Relaxed point defects in Ge4SeS3 (P-1)

Each is one defect in a periodic cell, named by the atoms that it adds and removes. Nearby atoms may have rearranged, and its site needn't be the most stable one. Unless it was free, the lattice is the bulk crystal's, which may come from another functional.

Fe in place of one Ge atom (FeGe31S24Se8, charge -2, atomic moments summing to 3.7 μB), relaxed in HSE06:
64
Lattice="-11.5448 -0.063 -0.0002 -3.5137 2.8246 -10.6598 -3.4232 -11.3331 -0.0014" pbc="T T T"
Ge -12.322 -7.132 -9.826
Ge -10.461 -4.837 -9.724
Ge -6.611 -7.528 -9.362
Ge -13.787 -1.774 -9.392
Ge -8.113 -1.73 -9.439
Ge -5.629 0.95 -9.373
Ge -11.52 1.162 -9.357
Ge -15.993 -4.694 -9.337
S -12.763 -4.901 -9.201
S -9.037 -8.001 -9.122
S -15.207 -7.849 -9.077
S -6.803 -5.089 -9.078
S -10.426 -1.977 -9.111
S -8.042 0.668 -9.089
S -4.599 -2.217 -9.036
S -13.903 0.616 -9.034
Se -12.082 -7.738 -7.277
S -9.776 -5.163 -7.317
S -15.49 -5.102 -7.003
Se -7.56 -2.202 -6.954
S -5.181 0.563 -6.998
S -10.973 0.755 -7.008
Se -13.286 -2.181 -6.937
Se -6.398 -7.85 -6.839
Ge -15.384 -7.543 -6.767
Ge -9.629 -7.485 -6.79
Ge -13.125 -4.727 -6.775
Ge -7.477 -4.744 -6.789
Ge -10.771 -1.668 -6.817
Ge -8.605 1.12 -6.786
Ge -5.063 -1.824 -6.685
Ge -2.824 0.953 -6.68
Ge -13.463 -6.783 -3.987
Ge -11.106 -3.826 -3.98
Ge -8.845 -1.085 -3.967
Ge -15.755 -9.502 -3.855
Ge -9.778 -9.512 -3.875
Ge -7.658 -6.938 -3.878
Ge -5.364 -3.891 -3.933
Se -10.956 -6.357 -3.795
Ge -3.157 -1.075 -3.844
S -13.342 -9.165 -3.672
Se -5.175 -6.412 -3.682
S -2.999 -3.501 -3.65
Se -12.186 -0.719 -3.715
S -8.757 -3.473 -3.625
Se -6.351 -0.708 -3.644
S -7.526 -9.209 -3.218
S -10.494 -9.148 -1.589
S -13.817 -6.384 -1.627
S -8.157 -6.326 -1.563
S -5.851 -3.59 -1.583
S -11.626 -3.536 -1.628
S -9.331 -0.655 -1.617
S -4.481 -9.191 -1.486
S -3.502 -0.857 -1.468
Ge -12.88 -9.566 -1.306
Ge -10.546 -6.746 -1.282
Ge -2.458 -3.926 -1.304
Ge -11.685 -1.128 -1.263
Ge -4.626 -6.828 -1.197
Ge -8.23 -3.936 -1.241
Ge -5.862 -1.179 -1.132
Fe -6.715 -9.897 -0.766

Fe in place of one Ge atom (FeGe31S24Se8, charge -3, atomic moments summing to 3 μB), relaxed in HSE06:
64
Lattice="-11.5448 -0.063 -0.0002 -3.5137 2.8246 -10.6598 -3.4232 -11.3331 -0.0014" pbc="T T T"
Ge -12.258 -7.154 -9.841
Ge -10.423 -5.012 -9.795
Ge -13.767 -1.792 -9.382
Ge -8.164 -1.722 -9.434
Ge -5.613 0.917 -9.363
Ge -6.578 -7.568 -9.346
Ge -15.952 -4.731 -9.333
Ge -11.512 1.176 -9.336
S -12.766 -4.875 -9.212
S -9.004 -8.053 -9.137
S -15.225 -7.836 -9.054
S -6.771 -5.117 -9.083
S -10.466 -1.914 -9.104
S -8.036 0.669 -9.075
S -4.582 -2.247 -9.036
S -13.897 0.611 -9.024
S -9.742 -5.233 -7.391
Se -12.053 -7.745 -7.282
S -15.476 -5.099 -6.992
Se -7.566 -2.238 -6.97
S -5.164 0.53 -6.988
S -10.981 0.785 -6.985
Se -13.292 -2.172 -6.926
Se -6.39 -7.869 -6.82
Ge -9.584 -7.54 -6.822
Ge -7.467 -4.785 -6.811
Ge -13.09 -4.735 -6.834
Ge -10.779 -1.643 -6.823
Ge -8.604 1.125 -6.777
Ge -15.373 -7.538 -6.747
Ge -5.06 -1.863 -6.693
Ge -2.806 0.928 -6.667
Ge -13.48 -6.756 -3.989
Ge -11.135 -3.798 -3.982
Ge -8.853 -1.052 -3.974
Ge -9.769 -9.488 -3.891
Ge -7.669 -6.939 -3.901
Ge -5.373 -3.897 -3.929
Ge -15.788 -9.474 -3.816
Se -10.972 -6.326 -3.808
Ge -3.193 -1.054 -3.781
S -13.364 -9.14 -3.681
Se -5.188 -6.413 -3.669
Se -12.215 -0.696 -3.7
S -3.016 -3.492 -3.643
S -8.78 -3.442 -3.644
Se -6.359 -0.688 -3.638
S -7.535 -9.188 -3.191
S -10.521 -9.129 -1.618
S -13.808 -6.373 -1.63
S -8.179 -6.283 -1.602
S -5.87 -3.584 -1.587
S -11.64 -3.521 -1.63
S -9.345 -0.631 -1.628
S -4.471 -9.175 -1.459
S -3.507 -0.873 -1.427
Ge -12.904 -9.537 -1.325
Ge -10.552 -6.735 -1.301
Ge -8.253 -3.909 -1.27
Ge -2.476 -3.913 -1.299
Ge -11.7 -1.108 -1.26
Ge -4.631 -6.82 -1.164
Ge -5.852 -1.167 -1.121
Fe -6.689 -9.879 -0.71

Fe in place of one Ge atom (FeGe31S24Se8, charge -4, atomic moments summing to 2.5 μB), relaxed in HSE06:
64
Lattice="-11.5448 -0.063 -0.0002 -3.5137 2.8246 -10.6598 -3.4232 -11.3331 -0.0014" pbc="T T T"
Ge -10.558 -4.901 -10.062
Ge -12.352 -7.126 -10.032
Ge -13.779 -1.785 -9.367
Ge -8.175 -1.694 -9.41
Ge -6.575 -7.527 -9.33
S -12.784 -4.897 -9.258
Ge -15.966 -4.724 -9.331
Ge -5.668 0.969 -9.329
Ge -11.551 1.185 -9.341
S -15.278 -7.816 -9.081
S -10.478 -1.912 -9.092
S -9.034 -8.006 -9.011
S -6.766 -5.097 -9.042
S -4.589 -2.233 -9.034
S -13.922 0.604 -9.004
S -8.066 0.703 -9.031
Se -12.137 -7.725 -7.161
S -9.746 -5.129 -7.224
S -15.429 -5.107 -6.987
S -5.205 0.543 -6.965
S -11.018 0.8 -6.969
Se -13.284 -2.182 -6.906
Se -7.58 -2.204 -6.942
Se -6.39 -7.849 -6.811
Ge -15.361 -7.543 -6.752
Ge -13.047 -4.749 -6.803
Ge -10.785 -1.634 -6.798
Ge -9.709 -7.396 -6.66
Ge -7.48 -4.751 -6.725
Ge -5.077 -1.84 -6.675
Ge -8.644 1.154 -6.692
Ge -2.853 0.952 -6.612
Ge -7.669 -6.881 -4.06
Ge -9.861 -9.507 -4.018
Ge -13.418 -6.79 -4.046
Ge -11.073 -3.856 -3.991
Ge -5.348 -3.887 -3.951
Ge -8.846 -1.114 -3.978
Ge -15.745 -9.511 -3.87
Se -10.916 -6.385 -3.76
Ge -3.169 -1.039 -3.847
S -13.332 -9.171 -3.674
Se -5.164 -6.412 -3.718
S -3 -3.469 -3.65
Se -12.188 -0.723 -3.708
Se -6.36 -0.716 -3.68
S -7.603 -9.165 -3.635
S -8.733 -3.502 -3.61
S -13.817 -6.376 -1.661
S -10.436 -9.196 -1.602
S -8.112 -6.395 -1.588
S -5.839 -3.587 -1.587
S -11.632 -3.536 -1.632
S -9.331 -0.681 -1.608
S -4.501 -9.203 -1.52
S -3.503 -0.781 -1.485
Ge -12.855 -9.594 -1.288
Ge -2.459 -3.916 -1.294
Ge -10.493 -6.804 -1.235
Ge -4.619 -6.848 -1.226
Ge -8.198 -3.986 -1.208
Ge -5.814 -1.155 -1.163
Ge -11.694 -1.124 -1.246
Fe -6.506 -9.995 -0.371
